Relaxed surfaces of YRhAg (Cmcm)

Miller indices refer to the conventional cell with roughly a = 4.4 Å, b = 9.4 Å, c = 5.7 Å. A slab's termination, or an adsorbate's site, needn't be the most stable one. Unless it was free, the lattice is the bulk crystal's, which may come from another functional.

A (130) slab (10 Ag, 10 Rh and 10 Y atoms), relaxed in r2SCAN:
30
Lattice="5.5287 0 0 0 8.2101 0 0 0 26.5837" pbc="T T F"
Rh 1.382 4.758 7.879
Y 1.382 1.976 8.021
Ag 2.775 7.219 8.069
Ag 5.519 7.219 8.069
Y 4.147 4.342 8.416
Rh 4.147 1.45 8.611
Rh 1.382 0.272 10.195
Y 1.382 5.517 10.489
Ag 2.772 2.658 10.746
Ag 5.521 2.658 10.746
Y 4.147 7.974 10.846
Rh 4.147 5.069 11.201
Rh 1.382 3.894 12.865
Y 1.382 0.982 13.044
Ag 0 6.303 13.292
Ag 2.764 6.303 13.292
Y 4.147 3.414 13.539
Rh 4.147 0.503 13.719
Rh 1.382 7.538 15.383
Y 1.382 4.632 15.738
Ag 0.007 1.738 15.838
Ag 2.757 1.738 15.838
Y 4.147 7.09 16.094
Rh 4.147 4.125 16.389
Rh 1.382 2.946 17.973
Y 1.382 0.054 18.168
Ag 0.01 5.387 18.515
Ag 2.754 5.387 18.515
Y 4.147 2.421 18.563
Rh 4.147 7.849 18.705

A (110) slab (8 Ag, 8 Rh and 8 Y atoms), relaxed in r2SCAN with the first 9 atoms held:
24
Lattice="5.2618 0 0 0 5.5287 0 0 0 30.2154" pbc="T T F"
Y 0.751 1.382 12.92
Rh 1.511 4.147 13.276
Rh 3.351 1.382 14.136
Y 4.112 4.147 14.491
Ag 1.488 0 15.724
Ag 1.488 2.764 15.724
Y 4.125 1.382 16.957
Rh 4.886 4.147 17.313
Rh 1.464 1.382 18.173
Ag 0.023 2.784 7.701
Ag 0.023 5.509 7.701
Y 2.683 1.382 8.93
Rh 3.326 4.147 9.227
Rh 0.016 1.382 10.093
Y 0.717 4.147 10.448
Ag 3.376 2.766 11.68
Ag 3.376 5.527 11.68
Y 2.181 4.147 18.561
Ag 4.798 0.003 19.728
Ag 4.798 2.761 19.728
Y 2.213 1.382 21.095
Rh 2.902 4.147 21.353
Rh 4.88 1.382 22.088
Y 0.228 4.147 22.427

A (010) slab (6 Ag, 6 Rh and 6 Y atoms), relaxed in r2SCAN with the first 6 atoms held:
18
Lattice="4.4564 0 0 0 5.5287 0 0 0 28.5851" pbc="T T F"
Ag 2.228 0 12.417
Ag 2.228 2.764 12.417
Rh 0 4.147 13.432
Y 0 1.382 14.272
Y 2.228 4.147 15.329
Rh 2.228 1.382 16.168
Ag 0 0.011 7.773
Ag 0 2.753 7.773
Rh 2.228 4.147 8.697
Y 2.228 1.382 9.51
Y 0 4.147 10.561
Rh 0 1.382 11.432
Ag 0 2.766 17.177
Ag 0 5.527 17.177
Rh 2.228 4.147 18.214
Y 2.228 1.382 19.06
Y 0 4.147 20.014
Rh 0 1.382 20.65

A (100) slab (10 Ag, 10 Rh and 10 Y atoms), relaxed in r2SCAN:
30
Lattice="5.5287 0 0 0 9.5335 0 0 0 24.2128" pbc="T T F"
Ag 0 0 7.642
Ag 2.764 0 7.642
Y 4.147 3.048 7.704
Y 1.382 6.485 7.704
Rh 1.382 3.704 7.775
Rh 4.147 5.83 7.775
Rh 4.147 1.095 9.832
Rh 1.382 8.438 9.832
Y 1.382 1.839 9.857
Ag 0 4.767 9.921
Ag 2.764 4.767 9.921
Y 4.147 7.694 9.857
Ag 0 0 12.106
Ag 2.764 0 12.106
Y 4.147 2.912 12.106
Rh 1.382 3.741 12.106
Rh 4.147 5.793 12.106
Y 1.382 6.621 12.106
Ag 0 4.767 14.291
Ag 2.764 4.767 14.291
Rh 4.147 1.095 14.381
Y 1.382 1.839 14.356
Y 4.147 7.694 14.356
Rh 1.382 8.438 14.381
Rh 1.382 3.704 16.438
Rh 4.147 5.83 16.438
Y 4.147 3.048 16.509
Y 1.382 6.485 16.509
Ag 0 0 16.571
Ag 2.764 0 16.571

A (130) slab (8 Ag, 8 Rh and 8 Y atoms), relaxed in r2SCAN:
24
Lattice="5.5287 0 0 0 8.2101 0 0 0 23.9964" pbc="T T F"
Rh 1.382 4.737 7.861
Y 1.382 1.95 8.024
Ag 2.775 7.204 8.082
Ag 5.518 7.204 8.082
Y 4.147 4.316 8.392
Rh 4.147 1.431 8.625
Rh 1.382 0.261 10.218
Y 1.382 5.517 10.463
Ag 2.772 2.648 10.745
Ag 5.521 2.648 10.745
Y 4.147 7.978 10.878
Rh 4.147 5.07 11.173
Rh 1.382 3.908 12.824
Y 1.382 1 13.118
Ag 0.008 6.33 13.252
Ag 2.757 6.33 13.252
Y 4.147 3.461 13.533
Rh 4.147 0.507 13.778
Rh 1.382 7.547 15.371
Y 1.382 4.663 15.605
Ag 0.011 1.774 15.914
Ag 2.754 1.774 15.914
Y 4.147 7.028 15.972
Rh 4.147 4.241 16.135

A (130) slab with H added as an adsorbate (16 Ag, 1 H, 16 Rh and 16 Y atoms), relaxed in r2SCAN with the first 24 atoms held:
49
Lattice="5.5287 8.2101 0 -5.5287 8.2101 0 0 0 23.9964" pbc="T T F"
Rh 1.382 4.737 6.611
Rh 1.382 12.947 6.611
Ag -2.754 7.204 6.832
Ag -0.011 7.204 6.832
Ag 2.775 7.204 6.832
Y -4.147 10.16 6.774
Y 1.382 10.16 6.774
Ag -0.011 15.414 6.832
Y -1.382 4.316 7.142
Y -1.382 12.526 7.142
Rh -1.382 9.642 7.375
Rh 4.147 9.642 7.375
Rh -4.147 8.471 8.968
Rh 1.382 8.471 8.968
Y 1.382 5.517 9.213
Y 1.382 13.727 9.213
Ag -0.008 2.648 9.495
Ag -2.757 10.858 9.495
Ag -0.008 10.858 9.495
Ag 2.772 10.858 9.495
Y -1.382 7.978 9.628
Y 4.147 7.978 9.628
Rh -1.382 5.07 9.923
Rh -1.382 13.281 9.923
Rh 1.394 3.925 11.587
Rh 1.362 12.123 11.6
Y -4.14 9.227 11.85
Y 1.38 9.209 11.855
Ag -2.777 6.333 11.994
Ag 0.007 6.332 12.004
Ag 2.757 6.335 11.996
Ag 0.004 14.548 11.988
Y -1.392 3.481 12.295
Y -1.379 11.693 12.311
Rh -1.382 8.722 12.499
Rh 4.148 8.726 12.505
Rh 1.407 7.53 14.114
Rh -4.167 7.555 14.076
Y 1.379 4.659 14.392
Y 1.362 12.893 14.396
Ag -2.801 9.976 14.621
Ag 2.738 9.997 14.644
Ag -0.009 1.773 14.653
Y -1.397 7.028 14.705
Y 4.126 7.06 14.718
Ag 0 9.931 14.651
Rh -1.389 4.245 14.912
Rh -1.408 12.319 15.032
H -0.511 13.485 15.821

A (130) slab with H added as an adsorbate (16 Ag, 1 H, 16 Rh and 16 Y atoms), relaxed in r2SCAN with the first 24 atoms held:
49
Lattice="5.5287 8.2101 0 -5.5287 8.2101 0 0 0 23.9964" pbc="T T F"
Rh 1.382 4.737 6.611
Rh 1.382 12.947 6.611
Ag -2.754 7.204 6.832
Ag -0.011 7.204 6.832
Ag 2.775 7.204 6.832
Y -4.147 10.16 6.774
Y 1.382 10.16 6.774
Ag -0.011 15.414 6.832
Y -1.382 4.316 7.142
Y -1.382 12.526 7.142
Rh -1.382 9.642 7.375
Rh 4.147 9.642 7.375
Rh -4.147 8.471 8.968
Rh 1.382 8.471 8.968
Y 1.382 5.517 9.213
Y 1.382 13.727 9.213
Ag -0.008 2.648 9.495
Ag -2.757 10.858 9.495
Ag -0.008 10.858 9.495
Ag 2.772 10.858 9.495
Y -1.382 7.978 9.628
Y 4.147 7.978 9.628
Rh -1.382 5.07 9.923
Rh -1.382 13.281 9.923
Rh 1.382 3.91 11.577
Rh 1.382 12.121 11.566
Y -4.147 9.207 11.866
Y 1.382 9.224 11.857
Ag -2.767 6.327 12.017
Ag 0.015 6.342 12.004
Ag 2.75 6.342 12.004
Ag 0.002 14.538 12.017
Y -1.382 3.468 12.279
Y -1.383 11.679 12.279
Rh -1.382 8.714 12.518
Rh 4.146 8.714 12.518
Rh -4.147 7.552 14.128
Rh 1.382 7.459 14.236
Y 1.382 4.65 14.395
Y 1.382 12.896 14.362
Ag 0.014 10.009 14.608
Ag 2.75 10.009 14.608
Ag 0.006 1.769 14.658
Y -1.353 7.028 14.745
Y 4.117 7.028 14.745
Ag -2.77 9.979 14.658
Rh -1.387 4.246 14.875
Rh -1.377 12.456 14.875
H 1.382 7.733 15.83

A (130) slab with CO added as an adsorbate (16 Ag, 1 C, 1 O, 16 Rh and 16 Y atoms), relaxed in r2SCAN with the first 24 atoms held:
50
Lattice="5.5287 8.2101 0 -5.5287 8.2101 0 0 0 23.9964" pbc="T T F"
Rh 1.382 4.737 6.611
Rh 1.382 12.947 6.611
Ag -2.754 7.204 6.832
Ag -0.011 7.204 6.832
Ag 2.775 7.204 6.832
Y -4.147 10.16 6.774
Y 1.382 10.16 6.774
Ag -0.011 15.414 6.832
Y -1.382 4.316 7.142
Y -1.382 12.526 7.142
Rh -1.382 9.642 7.375
Rh 4.147 9.642 7.375
Rh -4.147 8.471 8.968
Rh 1.382 8.471 8.968
Y 1.382 5.517 9.213
Y 1.382 13.727 9.213
Ag -0.008 2.648 9.495
Ag -2.757 10.858 9.495
Ag -0.008 10.858 9.495
Ag 2.772 10.858 9.495
Y -1.382 7.978 9.628
Y 4.147 7.978 9.628
Rh -1.382 5.07 9.923
Rh -1.382 13.281 9.923
Rh 1.379 12.124 11.549
Rh 1.383 3.897 11.574
Y 1.371 9.218 11.8
Y -4.139 9.194 11.868
Ag -2.76 6.311 12.022
Ag 2.751 6.322 12.035
Ag 0.003 14.534 12.008
Ag 0.018 6.33 12.082
Y -1.381 3.435 12.26
Y -1.385 11.653 12.268
Rh -1.377 8.683 12.548
Rh 4.097 8.67 12.574
Rh -4.151 7.512 14.147
Rh 1.501 7.496 14.345
Y 1.384 12.815 14.328
Y 1.403 4.592 14.356
Ag 0.03 9.991 14.563
Ag 2.777 10.01 14.624
Ag 0.022 1.741 14.655
Ag -2.763 9.937 14.669
Rh -1.379 4.22 14.846
Y -1.473 6.966 14.827
Y 4.249 6.955 14.798
Rh -1.365 12.396 14.887
C 0.897 7.32 16.045
O 0.137 7.257 16.954

A (130) slab with CO added as an adsorbate (16 Ag, 1 C, 1 O, 16 Rh and 16 Y atoms), relaxed in r2SCAN with the first 24 atoms held:
50
Lattice="5.5287 8.2101 0 -5.5287 8.2101 0 0 0 23.9964" pbc="T T F"
Rh 1.382 4.737 6.611
Rh 1.382 12.947 6.611
Ag -2.754 7.204 6.832
Ag -0.011 7.204 6.832
Ag 2.775 7.204 6.832
Y -4.147 10.16 6.774
Y 1.382 10.16 6.774
Ag -0.011 15.414 6.832
Y -1.382 4.316 7.142
Y -1.382 12.526 7.142
Rh -1.382 9.642 7.375
Rh 4.147 9.642 7.375
Rh -4.147 8.471 8.968
Rh 1.382 8.471 8.968
Y 1.382 5.517 9.213
Y 1.382 13.727 9.213
Ag -0.008 2.648 9.495
Ag -2.757 10.858 9.495
Ag -0.008 10.858 9.495
Ag 2.772 10.858 9.495
Y -1.382 7.978 9.628
Y 4.147 7.978 9.628
Rh -1.382 5.07 9.923
Rh -1.382 13.281 9.923
Rh 1.382 3.903 11.573
Rh 1.382 12.122 11.555
Y 1.383 9.22 11.81
Y -4.146 9.201 11.866
Ag -2.765 6.32 12.005
Ag 0.002 14.531 12.005
Ag 0.021 6.332 12.056
Ag 2.745 6.331 12.056
Y -1.379 3.449 12.271
Y -1.383 11.66 12.271
Rh -1.361 8.69 12.537
Rh 4.125 8.689 12.537
Rh -4.144 7.51 14.136
Y 1.384 12.825 14.341
Y 1.383 4.581 14.373
Rh 1.385 7.458 14.413
Ag 0.011 9.99 14.595
Ag 2.757 9.99 14.595
Ag 0.01 1.727 14.663
Ag -2.771 9.937 14.664
Y -1.444 6.964 14.756
Y 4.213 6.965 14.754
Rh -1.387 4.201 14.882
Rh -1.374 12.413 14.881
C 1.394 7.317 16.238
O 1.405 7.265 17.402
